Relaxed structures: amorphous SiO2/HfO2 with an oxide layer of 50% La and 50% Yb

Each slab has the added oxide between SiO2 below and HfO2 above. Learned potentials melted, quenched and relaxed it. DFT then relaxed only its middle, for up to 12 steps.

A slab (Hf24La4O108Si24Yb4), relaxed in r2SCAN:
164
Lattice="10.5 0 0 0 10.5 0 0 0 29" pbc="T T F"
O 5.676 0.878 5.055
O 5.989 3.707 5.187
O 4.788 8.552 5.271
O 7.83 5.786 5.463
O 5.156 6.067 5.818
Si 5.959 2.256 5.938
O -0.001 6.681 5.91
O 2.629 6.923 5.95
Si 5.198 10.013 5.874
Si 6.423 5.077 5.964
Si 4.192 7.309 6.177
O 2.158 2.069 6.332
O 1.403 4.589 6.327
Si 8.938 6.659 6.318
O 8.448 8.192 6.311
O 8.978 0.225 6.546
O 3.774 10.405 6.544
O 7.445 2.252 6.561
Si 1.363 6.176 6.65
O 10.113 2.678 6.853
O 6.44 9.789 6.896
O 4.737 2.256 7.038
Si 1.163 3.161 7.013
Si 3.377 1.341 7.128
Si 8.029 9.513 7.103
Si 8.837 1.728 7.158
O 6.666 4.734 7.558
O 8.926 6.031 7.828
O 4.245 7.67 7.775
O 1.363 6.406 8.278
O 6.693 7.176 8.399
Si 7.486 5.762 8.512
O 2.813 1.052 8.625
O 1.645 3.34 8.569
O 8.263 9.516 8.714
O 8.643 1.626 8.766
Si 5.213 7.354 9.015
Si 2.682 2.479 9.469
O 3.934 3.502 9.513
Si 8.665 0.291 9.691
O 5.051 5.893 9.818
Si 0.829 5.971 9.76
O 4.862 8.681 9.887
O 10.359 4.648 10.069
O 7.827 5.45 10.068
O 10.167 6.963 10.446
Si 4.835 4.395 10.51
O 9.951 10.398 10.523
O 5.13 0.818 10.642
O 2.14 5.831 10.691
O 6.094 3.331 10.798
O 7.63 0.873 10.869
Si 9.257 5.609 10.874
O 2.353 2.054 10.963
Si 4.693 9.81 11.001
Si 6.319 1.78 11.252
O 3.184 10.044 11.705
O 4.11 4.673 11.949
Si 2.569 1.101 12.248
Si 2.642 5.455 12.203
O 5.518 9.095 12.204
O 9.129 5.432 12.462
Yb 9.82 0.115 12.573
O 1.129 0.952 12.891
O 6.333 1.75 12.878
O 1.754 4.398 13.037
O 2.934 6.842 12.96
O 3.606 1.591 13.355
Yb 3.421 8.701 13.531
O 8.858 1.723 13.626
Si 6.416 8.845 13.564
O 7.606 10 13.584
O 7.007 7.386 13.738
Si 7.386 1.152 13.964
La 9.849 3.894 14.1
O 0.018 9.329 14.141
Yb 3.059 3.343 14.531
O 5.234 9.162 14.612
La 9.243 7.396 14.717
O 2.518 9.714 15.074
O 0.139 5.757 15.295
O 6.887 1.274 15.464
O 7.852 4.184 15.54
Si 0.939 9.744 15.463
O 3.227 5.207 15.584
O 1.254 3.285 15.722
La 5.929 5.887 15.842
La 4.583 0.339 16.139
O 4.288 2.617 16.115
O 0.575 0.635 16.168
O 0.604 8.42 16.387
O 7.799 7.511 16.468
Hf 1.538 5.185 16.568
O 4.613 7.403 16.725
Yb 7.481 2.703 17.056
Hf 0.737 2.151 17.461
O 2.768 1.288 17.791
O 9.279 1.77 17.818
O 10.31 4.21 17.77
O 5.842 1.547 17.921
O 5.833 4.278 17.859
O 2.501 3.943 18.083
O 6.051 9.475 18.061
Hf 4.228 2.773 18.208
O 9.499 9.544 18.173
O 1.578 6.417 18.337
Hf 7.858 8.32 18.277
O 2.674 9.087 18.256
Hf 0.671 8.288 18.388
Hf 4.521 8.095 18.514
O 6.491 6.995 18.925
O 9.498 7.027 18.888
O 0.793 1.333 19.402
Hf 9.652 5.109 19.406
Hf 2.584 0.198 19.582
Hf 9.362 0.522 19.582
Hf 5.962 5.261 19.626
O 4.141 6.486 19.617
Hf 6.055 0.391 19.654
Hf 2.584 5.207 19.658
O 4.231 1.436 19.829
O 7.685 1.511 19.855
O 7.831 4.453 19.94
O 4.295 4.035 20.049
O 0.87 9.334 20.108
O 4.377 9.437 20.142
O 7.766 9.452 20.09
O 0.814 4.374 20.21
O 2.557 0.12 21.745
O 6.056 0.123 21.745
O 9.549 0.124 21.746
O 2.558 5.37 21.744
O 6.055 5.373 21.744
O 9.549 5.373 21.744
O 2.561 2.844 21.936
O 6.061 2.846 21.942
O 9.561 2.848 21.942
O 2.562 8.094 21.937
O 6.062 8.097 21.942
O 9.56 8.098 21.942
Hf 0.811 3.96 22.228
Hf 4.311 3.961 22.228
Hf 7.81 3.963 22.231
Hf 0.812 9.21 22.229
Hf 4.312 9.211 22.23
Hf 7.81 9.214 22.233
Hf 2.561 1.375 23.328
Hf 6.061 1.376 23.331
Hf 9.56 1.377 23.331
Hf 2.562 6.624 23.327
Hf 6.061 6.624 23.33
Hf 9.56 6.627 23.33
O 0.808 0.081 23.698
O 4.312 0.081 23.701
O 7.806 0.084 23.706
O 0.808 5.331 23.696
O 4.311 5.33 23.7
O 7.806 5.333 23.703
O 0.814 2.522 23.755
O 4.309 2.523 23.755
O 7.812 2.526 23.757
O 0.814 7.772 23.754
O 4.311 7.772 23.756
O 7.812 7.775 23.757

A slab (Hf24La4O108Si24Yb4), relaxed in r2SCAN:
164
Lattice="10.5 0 0 0 10.5 0 0 0 29" pbc="T T F"
O 8.543 4.627 5.25
O 1.223 1.496 5.281
O 0.797 4.043 5.274
O 10.306 6.548 5.271
O 5.775 4.204 5.51
O 3.434 2.932 5.565
O 0.224 9.252 5.609
Si 10.056 5 5.754
Si 1.808 2.898 5.889
Si 1.114 0.074 6.062
Si 7.151 4.893 6.073
O 6.842 6.506 6.106
O 2.092 7.518 6.102
O 2.669 10.062 6.115
Si 0.482 7.724 6.154
O 4.549 8.046 6.412
Si 4.738 3.371 6.468
Si 3.081 8.616 6.749
Si 5.918 7.465 7.043
O 5.706 2.26 7.238
O 0.391 0.531 7.43
O 10.038 4.964 7.385
O 1.788 3.089 7.527
O 7.397 4.171 7.52
O 6.677 8.809 7.524
O 8.363 1.619 7.615
O 4.088 4.281 7.664
O 0.072 7.45 7.729
Si 7.131 2.637 8.005
Si 9.507 0.617 8.237
O 5.611 6.534 8.335
O 2.691 8.867 8.315
O 8.942 9.605 8.342
Si 2.647 4.184 8.399
O 1.87 5.605 8.389
Si 0.286 5.98 8.41
Si 7.537 9.067 8.87
O 7.595 5.34 9.528
O 6.92 2.443 9.6
O 6.813 10.331 9.599
O 4.583 1.479 9.709
Si 6.5 6.481 9.707
O 9.845 1.085 9.774
O 2.738 3.324 9.793
O 2.297 0.459 9.889
O 10.141 6.018 9.882
O 7.418 7.83 9.866
Si 2.815 9.363 9.891
Si 6.073 1.149 10.128
O 9.415 3.6 10.124
Si 3.124 1.799 10.302
Si 8.919 5.094 10.381
O 4.281 9.171 10.525
O 1.731 8.543 10.838
Si 9.796 2.242 10.875
O 5.917 6.261 11.232
O 6.125 1.04 11.746
O 0.625 2.547 11.726
O 3.113 1.902 11.936
O 8.417 5.351 11.904
O 8.685 1.969 12.043
O 2.04 6.309 12.335
Si 1.822 7.959 12.367
Si 7.024 6.068 12.498
La 5.453 8.892 12.57
Si 7.441 1.113 12.72
Si 1.845 2.447 12.808
O 7.92 10.141 13.033
O 7.327 7.52 13.065
O 3.107 8.634 13.136
O 0.52 8.199 13.322
O 2.296 3.893 13.431
Si 1.676 5.396 13.64
O 6.673 5.175 13.781
O 1.427 1.45 13.997
O 7.025 2.005 13.971
O 0.097 5.207 13.953
La 8.635 3.899 14.114
La 10.118 10.071 14.255
O 5.205 7.816 14.679
O 2.138 6.222 14.994
Yb 3.247 8.043 15.252
Yb 7.033 7.038 15.363
O 8.912 8.21 15.541
La 3.271 1.338 15.745
Yb 10.442 6.692 15.671
O 8.666 5.573 15.844
O 8.624 0.205 15.883
O 1.799 9.627 15.862
O 5.074 10.411 15.938
Yb 6.871 1.473 16.029
O 8.345 3.039 16.154
O 5.175 2.86 16.464
O 6.804 8.224 17.305
Hf 8.698 9.29 17.295
O 2.546 2.59 17.524
O 6.677 5.588 17.539
O 0.044 8.061 17.461
O 3.471 8.079 17.469
Hf 8.612 4.4 17.571
O 0.085 5.517 17.605
O 10.376 0.039 17.898
O 3.345 0.141 17.871
O 6.898 0.227 17.884
O 3.369 5.179 17.944
Hf 1.612 9.411 17.917
Hf 5.156 9.529 17.868
Hf 5.215 4.153 17.976
O 10.114 3.12 18.271
Hf 1.498 4.117 18.343
O 7.173 3.209 18.471
Hf 3.454 6.818 19.205
Hf 6.886 6.906 19.162
Hf 10.361 6.903 19.219
O 8.626 8.079 19.154
Hf 10.42 1.454 19.322
Hf 3.225 1.588 19.311
O 4.874 2.738 19.349
O 5.173 8.028 19.328
Hf 6.711 1.535 19.395
O 1.692 7.965 19.37
O 8.637 5.546 19.559
O 1.606 0.217 19.73
O 5.081 0.236 19.715
O 5.205 5.54 19.738
O 8.588 0.748 19.808
O 1.618 2.78 19.824
O 1.558 5.53 19.791
O 3.359 1.47 21.394
O 6.864 1.47 21.394
O 10.352 1.474 21.399
O 3.368 6.725 21.399
O 6.863 6.723 21.403
O 10.362 6.726 21.408
O 3.362 4.197 21.585
O 6.862 4.196 21.594
O 10.359 4.2 21.597
O 3.358 9.445 21.593
O 6.862 9.443 21.595
O 10.357 9.445 21.6
Hf 1.608 0.062 21.882
Hf 5.111 0.059 21.877
Hf 8.608 0.063 21.883
Hf 1.613 5.316 21.884
Hf 5.112 5.314 21.882
Hf 8.61 5.315 21.889
Hf 3.36 2.727 22.976
Hf 6.859 2.723 22.98
Hf 10.358 2.727 22.984
Hf 3.361 7.976 22.986
Hf 6.86 7.975 22.99
Hf 10.359 7.979 22.993
O 5.111 1.431 23.346
O 1.608 1.435 23.35
O 8.606 1.432 23.357
O 1.613 3.875 23.405
O 5.107 3.873 23.406
O 8.608 3.874 23.413
O 1.618 6.684 23.358
O 5.111 6.681 23.359
O 8.609 6.683 23.365
O 1.609 9.127 23.414
O 5.11 9.125 23.41
O 8.608 9.126 23.418

A slab (Hf24La4O108Si24Yb4), relaxed in r2SCAN:
164
Lattice="10.5 0 0 0 10.5 0 0 0 29" pbc="T T F"
O 5.078 5.465 5.122
O 4.267 8.167 5.068
O 4.216 2.88 5.197
O 3.462 0.288 5.311
O 9.48 2.924 5.508
O 1.594 2.156 5.59
O 6.843 3.628 5.561
Si 5.203 6.975 5.747
O 1.657 8.867 5.707
Si 5.261 3.991 5.822
O 6.788 7.422 5.85
Si 3.259 9.254 5.819
O 10.28 0.239 5.944
Si 3.172 1.799 5.868
O 8.656 5.58 6.031
Si 0.085 1.847 6.14
Si 8.335 3.964 6.135
O 9.494 8.159 6.08
Si 0.212 9.227 6.431
Si 8.275 7.118 6.511
O 4.516 6.729 7.187
O 4.916 3.97 7.434
O 3.715 9.208 7.389
O 3.427 1.845 7.479
O 0.013 2.103 7.741
O 8.313 3.641 7.716
O 0.502 9.185 8.049
O 8.092 7.309 8.132
Si 3.869 7.798 8.187
Si 4.4 2.756 8.407
Si 9.313 2.744 8.609
O 2.362 7.375 8.615
O 5.733 1.923 8.802
O 8.318 1.575 9.214
Si 1.08 8.164 9.153
O 10.428 7.073 9.479
O 4.815 7.947 9.513
O 3.462 3.238 9.629
Si 8.806 7.154 9.58
O 9.794 3.688 9.809
Si 6.915 1.994 9.936
O 8.285 5.827 10.317
O 1.739 1.312 10.433
O 1.442 9.143 10.381
O 8.46 8.446 10.495
O 7.266 3.448 10.639
Si 8.639 4.333 10.769
Si 2.652 2.607 10.908
Si 1.027 0.04 11.076
Si 4.754 7.84 11.147
O 9.885 0.094 11.162
O 6.464 1.043 11.156
O 1.551 3.688 11.462
O 3.339 7.279 11.598
O 5.005 9.396 11.749
Si 8.973 9.351 11.718
O 5.956 6.989 11.893
O 3.724 2.227 12.008
O 9.365 4.299 12.225
Si 6.182 10.409 12.26
O 7.663 9.786 12.565
O 1.501 10.341 12.641
Si 0.465 3.9 12.662
O 9.961 8.589 12.784
Yb 2.806 6.237 13.316
O 4.706 5.181 13.417
O 0.959 5.194 13.471
Si 5.677 6.519 13.473
O 0.168 2.606 13.58
Si 0.723 9.234 13.576
O 5.635 0.39 13.724
O 1.922 8.167 13.877
La 4.638 2.792 13.993
O 4.729 7.686 14.137
Yb 3.738 9.754 14.114
O 7.011 6.301 14.374
O 2.959 1.14 14.646
O 6.916 2.906 14.726
La 8.738 4.271 14.916
O 0.414 9.867 15.017
Yb 0.981 1.562 15.24
O 2.771 5.765 15.671
La 7.344 0.952 15.803
O 1.27 3.51 15.954
O 9.22 2.32 16.225
Yb 7.304 7.487 16.211
La 1.617 7.814 16.209
O 3.52 9.307 16.207
O 3.854 3.272 16.305
Si 2.571 4.301 16.357
O 8.968 6.155 16.352
O 8.271 9.362 16.363
O 5.349 0.869 17.749
O 5.518 7.513 17.774
O 0.062 0.705 17.94
O 2.626 4.637 17.998
O 0.1 7.876 17.956
O 8.021 0.845 18.135
O 2.818 0.857 18.093
O 7.986 4.237 18.08
O 10.48 4.293 18.141
Hf 3.993 9.677 18.118
O 5.19 4.374 18.229
O 2.853 7.764 18.212
Hf 4.155 2.522 18.275
Hf 9.374 2.547 18.298
O 8.092 7.707 18.268
Hf 9.253 9.562 18.274
Hf 9.309 5.946 18.37
Hf 4.194 6.096 18.55
O 5.536 9.521 19.536
Hf 1.397 0.76 19.56
Hf 6.662 0.778 19.593
Hf 1.384 4.31 19.631
Hf 6.701 4.262 19.622
Hf 6.662 7.803 19.628
Hf 1.393 7.852 19.665
O 0.337 2.494 19.788
O 5.567 2.466 19.76
O 0.323 6.111 19.81
O 0.256 9.548 19.828
O 2.873 2.692 19.93
O 8.086 2.55 20.044
O 5.549 6.125 19.994
O 2.82 9.586 19.977
O 8.052 9.57 20.014
O 2.848 6.024 20.101
O 8.07 5.954 20.057
O 1.679 0.805 21.7
O 6.928 0.802 21.701
O 1.679 4.303 21.702
O 6.926 4.304 21.702
O 1.679 7.804 21.7
O 6.929 7.8 21.7
O 4.206 0.804 21.901
O 9.459 0.8 21.9
O 4.206 4.306 21.901
O 9.456 4.298 21.901
O 4.207 7.804 21.899
O 9.457 7.801 21.898
Hf 8.345 2.549 22.186
Hf 3.096 2.555 22.185
Hf 3.095 6.055 22.186
Hf 8.346 6.05 22.185
Hf 3.096 9.553 22.185
Hf 8.347 9.552 22.185
Hf 0.435 0.799 23.288
Hf 5.681 0.802 23.288
Hf 0.432 4.298 23.288
Hf 5.681 4.304 23.289
Hf 0.431 7.8 23.287
Hf 5.684 7.802 23.287
O 9.789 2.549 23.713
O 1.73 2.551 23.658
O 4.536 2.556 23.713
O 6.976 2.551 23.657
O 9.789 6.05 23.71
O 1.73 6.053 23.659
O 4.539 6.056 23.712
O 6.98 6.055 23.66
O 9.789 9.55 23.712
O 1.73 9.551 23.658
O 4.538 9.552 23.712
O 6.979 9.555 23.657

A slab (Hf24La4O108Si24Yb4), relaxed in r2SCAN:
164
Lattice="10.5 0 0 0 10.5 0 0 0 29" pbc="T T F"
O 6.141 0.869 5.256
O 5.346 5.989 5.434
O 4.824 8.987 5.377
O 8.602 1.873 5.543
O 6.362 3.542 5.483
O 3.577 0.885 5.877
Si 7.016 2.098 5.883
Si 4.957 0.007 5.984
O 0.947 1.643 6.017
O 10.083 3.88 6.006
Si 5.143 7.518 6.044
O 1.465 5.712 6.111
O 9.335 6.486 6.067
Si 9.977 2.309 6.352
Si 5.979 4.816 6.413
O 6.708 7.78 6.524
Si 10.425 5.354 6.562
Si 2.174 0.802 6.697
O 1.809 9.721 6.669
Si 7.979 6.825 6.942
O 3.753 7.246 6.907
O 7.331 5.355 7.132
Si 2.366 6.455 7.261
O 6.782 2.084 7.496
O 5.356 10.391 7.582
O 5.014 4.557 7.693
O 1.222 7.476 7.806
O 9.706 1.882 7.898
Si 1.21 9.049 8.016
O 10.347 5.186 8.178
O 2.41 1.189 8.293
O 8.545 7.534 8.262
O 10.334 9.829 8.292
Si 6.513 0.741 8.353
O 2.702 5.34 8.388
O 7.905 10.429 8.371
Si 9.359 0.531 8.733
Si 4.13 4.897 9.009
O 2.203 9.289 9.27
Si 2.505 0.325 9.671
Si 9.959 4.962 9.746
O 6.204 1.268 9.849
Si 8.445 7.311 9.83
O 3.789 3.618 9.928
O 4.941 6.064 9.871
O 8.534 5.701 10.081
O 9.669 3.436 10.247
O 9.328 0.683 10.336
O 7.022 7.75 10.411
O 9.795 7.98 10.455
O 3.834 0.26 10.56
O 1.34 0.898 10.588
O 0.509 5.713 10.766
Si 5.663 7.029 10.989
O 4.743 8.344 11.29
Si 0.029 0.59 11.423
Si 6.197 1.642 11.423
Si 0.241 7.15 11.524
Si 3.701 3.465 11.562
Si 9.133 2.991 11.735
O 7.652 2.311 11.828
Si 4.422 9.85 11.775
O 5.171 2.791 11.907
O 1.707 7.69 11.965
O 5.713 0.266 12.223
O 2.509 2.631 12.214
O 3.572 4.909 12.233
O 10.221 1.898 12.388
O 6.058 6.296 12.39
O 0.085 9.836 12.357
O 9.442 4.182 12.743
O 9.805 7.186 12.872
O 3.315 9.6 12.971
Si 2.351 8.307 13.328
Yb 1.146 3.167 13.665
O 8.091 10.268 13.708
La 8.097 5.751 13.784
Yb 4.485 5.678 13.856
Hf 9.576 9.072 13.931
O 3.16 7.205 14.199
O 1.2 8.714 14.429
O 2.043 1.84 15.116
O 8.172 3.708 15.184
O 6.139 5.539 15.179
O 8.525 7.751 15.174
O 0.337 4.444 15.297
La 7.518 1.079 15.368
O 3.266 4.46 15.368
O 5.488 2.594 15.767
O 9.752 10.081 15.781
Hf 3.55 2.636 16.175
La 1.699 10.129 16.236
La 1.895 6.227 16.301
Hf 6.639 4.167 16.448
Hf 9.665 3.851 16.77
Hf 8.728 8.669 16.889
O 3.582 0.74 17.111
O 2.962 8.217 17.211
O 7.333 10.171 17.244
O 7.935 2.637 17.318
O 8.176 5.381 17.26
O 0.062 7.869 17.361
O 0.142 2.146 17.587
O 0.399 5.06 17.875
O 3.619 5.878 18.133
O 3.696 2.987 18.212
O 7.482 7.834 18.326
O 6.098 4.442 18.606
O 1.518 9.953 18.757
Hf 3.766 7.775 18.927
Hf 3.771 0.9 19.043
O 9.405 9.753 19.036
Hf 7.481 5.989 19.07
O 4.761 9.579 19.112
Hf 0.209 1.017 19.153
Hf 0.336 8.36 19.243
Yb 7.333 2.742 19.297
Yb 6.942 9.65 19.273
Hf 3.901 4.494 19.457
O 8.749 4.354 19.616
O 5.568 1.558 19.808
Hf 0.151 4.927 19.789
O 5.528 6.791 19.848
O 2.042 1.615 19.907
O 9.429 6.79 19.854
O 1.996 7.295 19.852
O 9.023 1.657 19.959
O 2.067 4.541 20.033
O 0.308 3.169 21.488
O 3.802 3.171 21.487
O 7.31 3.168 21.485
O 0.307 8.418 21.483
O 3.802 8.42 21.483
O 7.31 8.418 21.481
O 0.311 0.642 21.678
O 3.81 0.645 21.677
O 7.311 0.643 21.679
O 0.313 5.89 21.679
O 3.81 5.894 21.678
O 7.312 5.892 21.673
Hf 2.06 1.763 21.971
Hf 5.561 1.76 21.97
Hf 9.062 1.76 21.971
Hf 2.06 7.011 21.97
Hf 5.562 7.01 21.965
Hf 9.062 7.009 21.966
Hf 0.311 4.425 23.072
Hf 3.81 4.428 23.07
Hf 7.312 4.426 23.066
Hf 0.31 9.673 23.068
Hf 3.809 9.677 23.068
Hf 7.311 9.673 23.066
O 2.059 3.135 23.443
O 5.559 3.136 23.438
O 9.061 3.133 23.441
O 2.058 8.385 23.439
O 5.56 8.384 23.433
O 9.06 8.382 23.436
O 2.061 0.326 23.497
O 5.56 0.324 23.496
O 9.061 0.323 23.498
O 2.063 5.577 23.5
O 5.563 5.576 23.493
O 9.059 5.575 23.495

A slab (Hf24La4O108Si24Yb4), relaxed in r2SCAN:
164
Lattice="10.5 0 0 0 10.5 0 0 0 29" pbc="T T F"
O 1.266 4.502 5.098
O 0.423 7.21 5.206
O 9.204 5.132 5.275
O 2.024 1.841 5.423
O 6.231 4.824 5.463
O 7.524 7.031 5.531
O 1.295 9.807 5.491
O 9.134 9.117 5.646
O 6.347 9.361 5.612
Si 0.225 5.643 5.662
O 3.734 3.728 5.807
Si 2.143 3.384 5.927
Si 7.704 5.474 5.869
Si 0.193 8.676 5.931
O 3.873 10.435 6.015
Si 7.675 8.526 6.093
Si 2.305 0.413 6.157
Si 4.957 4.532 6.491
Si 5.14 9.681 6.688
O 4.251 5.845 7.13
O 0.579 5.734 7.256
O 7.866 5.01 7.418
O 4.654 8.32 7.427
O 1.551 3.405 7.469
O 0.396 8.59 7.523
O 2.048 0.667 7.74
O 5.615 3.677 7.708
O 7.579 8.41 7.718
O 5.914 10.472 7.89
O 7.849 2.363 8.157
Si 7.139 3.821 8.237
Si 4.088 7.032 8.217
Si 1.022 4.642 8.38
O 2.556 7.418 8.567
Si 7.001 9.549 8.713
Si 1.189 8.236 8.871
Si 1.304 0.701 9.148
O 10.33 1.416 9.096
O 8.17 0.02 9.249
Si 8.722 1.531 9.31
O 10.21 4.493 9.392
O 4.96 6.678 9.513
O 1.926 5.203 9.564
O 1.198 9.656 9.646
O 7.231 4.441 9.735
O 0.421 7.252 9.951
O 6.406 8.854 10.056
O 2.31 1.43 10.155
Si 0.414 5.647 10.45
Si 5.67 7.523 10.684
O 8.475 2.05 10.867
Si 7.779 5.292 10.981
O 9.283 5.87 11.245
O 6.885 6.612 11.279
O 4.663 0.665 11.47
Si 3.098 0.916 11.497
O 4.691 8.055 11.813
O 1.165 5.282 11.879
O 2.286 10.129 12.095
O 7.496 4.241 12.211
Si 8.07 2.72 12.292
O 2.643 2.143 12.486
O 8.608 9.477 12.69
La 6.215 10.075 12.789
Yb 2.877 8.273 12.959
La 0.14 0.108 13.094
O 6.921 1.972 13.141
Yb 8.782 7.481 13.216
O 9.384 2.806 13.288
Si 1.407 5.165 13.446
O 0.778 8.459 13.639
O 2.415 6.324 13.934
O 6.78 7.733 13.926
Si 2.754 2.323 14.073
O 10.39 5.145 14.084
O 2.155 3.875 14.225
O 4.073 9.139 14.45
O 4.303 2.2 14.596
Hf 6.071 3.309 14.612
Si 9.532 3.839 14.62
O 5.012 4.812 14.726
O 1.891 1.24 14.883
O 8.061 4.516 15.033
O 10.007 10.2 15.229
O 9.211 7.472 15.321
O 6.515 10.077 15.302
Hf 5.564 8.194 15.433
O 10.179 3.078 15.825
Yb 3.208 5.327 15.779
Yb 0.72 8.391 15.824
Hf 8.319 9.491 16.04
O 6.445 2.553 16.354
O 4.507 6.799 16.378
O 1.514 6.598 16.543
La 4.184 0.549 16.587
Hf 8.128 6.003 16.59
O 7.172 7.771 16.696
O 8.453 0.806 17.013
La 0.509 1.292 17.025
O 2.061 9.674 17.281
Si 7.281 1.779 17.532
O 9.651 8.972 17.513
O 5.046 9.034 17.569
O 2.707 1.879 17.743
O 6.499 5.337 17.659
O 9.565 5.529 17.814
O 2.771 4.71 17.887
O 6.106 0.876 18.159
Hf 5.226 6.931 18.304
Hf 1.593 6.331 18.473
O 7.853 2.902 18.579
O 0.469 2.737 18.929
O 3.231 7.442 18.873
Hf 2.609 3.219 19.176
Hf 2.48 9.277 19.229
Hf 9.569 4.118 19.326
O 6.628 7.849 19.285
Hf 6.076 9.712 19.342
O 4.535 2.906 19.442
Hf 6.116 4.095 19.377
O 0.775 7.929 19.407
Hf 9.736 9.26 19.456
O 0.771 10.473 19.744
O 4.794 5.546 19.757
O 4.173 10.263 19.845
O 7.992 10.304 19.84
O 0.828 5.108 19.865
O 7.866 5.05 19.97
O 2.609 3.986 21.486
O 6.113 3.978 21.49
O 9.609 3.981 21.487
O 2.604 9.232 21.486
O 6.111 9.229 21.492
O 9.601 9.232 21.49
O 2.61 1.256 21.688
O 6.11 1.253 21.695
O 9.608 1.257 21.69
O 2.608 6.509 21.672
O 6.107 6.503 21.68
O 9.605 6.506 21.676
Hf 0.857 0.142 21.976
Hf 4.357 0.142 21.982
Hf 7.859 0.139 21.983
Hf 0.856 5.391 21.965
Hf 4.355 5.389 21.97
Hf 7.857 5.387 21.97
Hf 2.61 2.728 23.072
Hf 6.111 2.724 23.077
Hf 9.611 2.727 23.074
Hf 2.606 7.972 23.066
Hf 6.108 7.97 23.07
Hf 9.606 7.971 23.069
O 0.859 4.017 23.438
O 4.357 4.016 23.442
O 7.861 4.015 23.445
O 0.852 9.261 23.441
O 4.352 9.26 23.444
O 7.855 9.259 23.45
O 0.861 1.576 23.503
O 4.359 1.576 23.509
O 7.861 1.574 23.511
O 0.857 6.821 23.492
O 4.354 6.82 23.496
O 7.856 6.818 23.497

A slab (Hf24La4O108Si24Yb4), relaxed in r2SCAN:
164
Lattice="10.5 0 0 0 10.5 0 0 0 29" pbc="T T F"
O 4.432 2.27 5.011
O 1.666 3.479 5.128
O 6.175 0.134 5.297
O 7.003 2.709 5.429
O 9.395 3.806 5.356
Si 5.783 1.675 5.739
Si 3.135 2.977 5.745
O 8.606 9.774 5.68
O 7.207 5.324 5.971
O 6.801 7.912 5.953
O 0.163 8.031 6.003
Si 0.353 3.848 6.08
Si 7.929 3.869 6.082
Si 7.053 9.508 6.123
O 0.58 0.2 6.237
O 3.737 4.37 6.31
Si 10.016 9.482 6.42
O 2.503 6.864 6.456
O 2.725 1.775 6.75
O 0.433 5.36 6.697
Si 6.63 6.561 6.858
Si 0.928 6.899 6.909
Si 3.577 5.791 7.055
O 5.041 6.431 7.147
Si 1.262 1.297 7.24
O 0.365 2.667 7.226
O 5.627 1.62 7.373
O 8.175 3.65 7.669
O 6.676 9.743 7.696
O 9.646 9.429 7.988
O 7.392 6.573 8.303
Si 6.426 0.661 8.431
O 2.892 5.455 8.487
O 0.65 7.372 8.465
O 1.536 0.612 8.668
O 7.923 1.244 8.693
Si 7.798 2.834 8.954
Si 10.316 8.552 9.184
O 6.247 3.061 9.405
O 5.371 0.334 9.627
Si 7.75 6.968 9.876
O 9.174 7.806 10.025
Si 3.427 5.501 10.066
Si 1.268 0.515 10.233
O 8.709 3.279 10.155
O 0.538 9.517 10.318
O 4.529 6.588 10.394
O 4.12 4.048 10.477
O 6.844 7.979 10.706
Si 5.433 3.208 10.791
O 8.064 5.661 10.834
O 2.76 0.49 10.886
O 0.382 1.681 10.881
Si 4.43 0.42 10.95
O 2.135 5.59 11.085
Si 8.176 4.156 11.411
O 4.9 1.872 11.564
O 6.595 3.759 11.844
O 4.561 9.662 11.904
Yb 5.286 7.632 12.128
Si 10.009 2.088 12.258
La 8.524 9.243 12.333
O 8.875 0.979 12.383
O 9.321 3.624 12.433
Si 2.324 5.918 12.683
O 3.195 7.299 12.81
O 0.724 2.071 13.344
O 6.681 8.752 13.403
La 2.517 9.55 13.373
O 3.061 4.708 13.508
O 0.1 8.971 13.54
O 0.961 6.096 13.559
O 6.261 5.753 13.661
Yb 5.009 4.021 14.026
O 8.514 6.984 14.374
Si 7.465 5.824 14.75
Hf 10.469 7.432 14.779
O 4.103 9.228 14.923
Si 0.934 1.899 14.957
O 8.151 4.381 15.092
O 1.954 0.669 15.151
O 5.516 2.559 15.294
O 9.958 1.63 15.61
Yb 2.067 5.348 15.635
La 6.256 8.837 15.609
O 1.104 3.388 15.671
O 1.823 7.558 15.698
O 4.258 5.179 15.794
O 7.718 0.039 15.954
O 10.403 5.756 16.046
O 6.666 6.272 16.163
Hf 9.536 3.853 16.375
O 9.894 8.482 16.532
Yb 6.391 1.612 16.829
La 2.886 9.322 16.833
Hf 9.581 10.469 16.751
Si 5.229 5.854 16.867
O 4.695 7.299 17.424
O 5.179 10.341 17.439
O 8.434 2.421 17.518
O 0.935 0.21 17.803
O 8.979 5.096 17.873
O 1.473 5.461 18.001
Hf 10.427 6.907 18.02
O 5.349 4.99 18.218
O 8.6 10.462 18.468
O 5.311 2.056 18.767
O 0.959 8.32 18.947
O 8.698 7.505 19.036
O 3.619 8.943 19.252
Hf 5.01 0.09 19.446
Hf 8.7 1.994 19.461
Hf 4.763 7.289 19.491
O 10.241 3.287 19.571
O 6.214 8.787 19.631
Hf 1.452 10.116 19.648
O 3.155 3.52 19.728
Hf 5.097 3.744 19.743
Hf 1.435 4.451 19.706
Hf 8.371 5.272 19.717
O 7.342 3.497 19.813
Hf 8.098 9.197 19.873
O 3.174 0.703 20.17
O 6.974 0.681 20.232
O 10.334 5.903 20.152
O 3.356 6.143 20.222
O 6.588 6.124 20.22
O 10.234 0.601 20.259
O 1.513 4.697 21.809
O 5.012 4.7 21.807
O 8.521 4.699 21.809
O 1.514 9.947 21.808
O 8.522 9.947 21.809
O 5.015 9.951 21.808
O 1.513 1.976 22.004
O 5.01 1.978 22.001
O 8.511 1.976 22.006
O 1.51 7.226 22.008
O 5.01 7.227 22.005
O 8.507 7.225 22.007
Hf 3.261 0.864 22.292
Hf 6.76 0.866 22.293
Hf 10.262 0.863 22.292
Hf 3.259 6.115 22.294
Hf 6.758 6.114 22.295
Hf 10.259 6.113 22.295
Hf 1.513 3.449 23.393
Hf 5.011 3.45 23.392
Hf 8.514 3.449 23.393
Hf 1.511 8.7 23.394
Hf 5.011 8.7 23.393
Hf 8.511 8.699 23.394
O 3.263 2.304 23.818
O 6.759 2.304 23.817
O 10.262 2.303 23.816
O 3.261 4.745 23.766
O 6.762 4.743 23.764
O 10.263 4.744 23.768
O 3.261 7.555 23.819
O 6.757 7.553 23.821
O 10.258 7.553 23.818
O 3.26 9.995 23.764
O 6.763 9.994 23.763
O 10.263 9.993 23.766
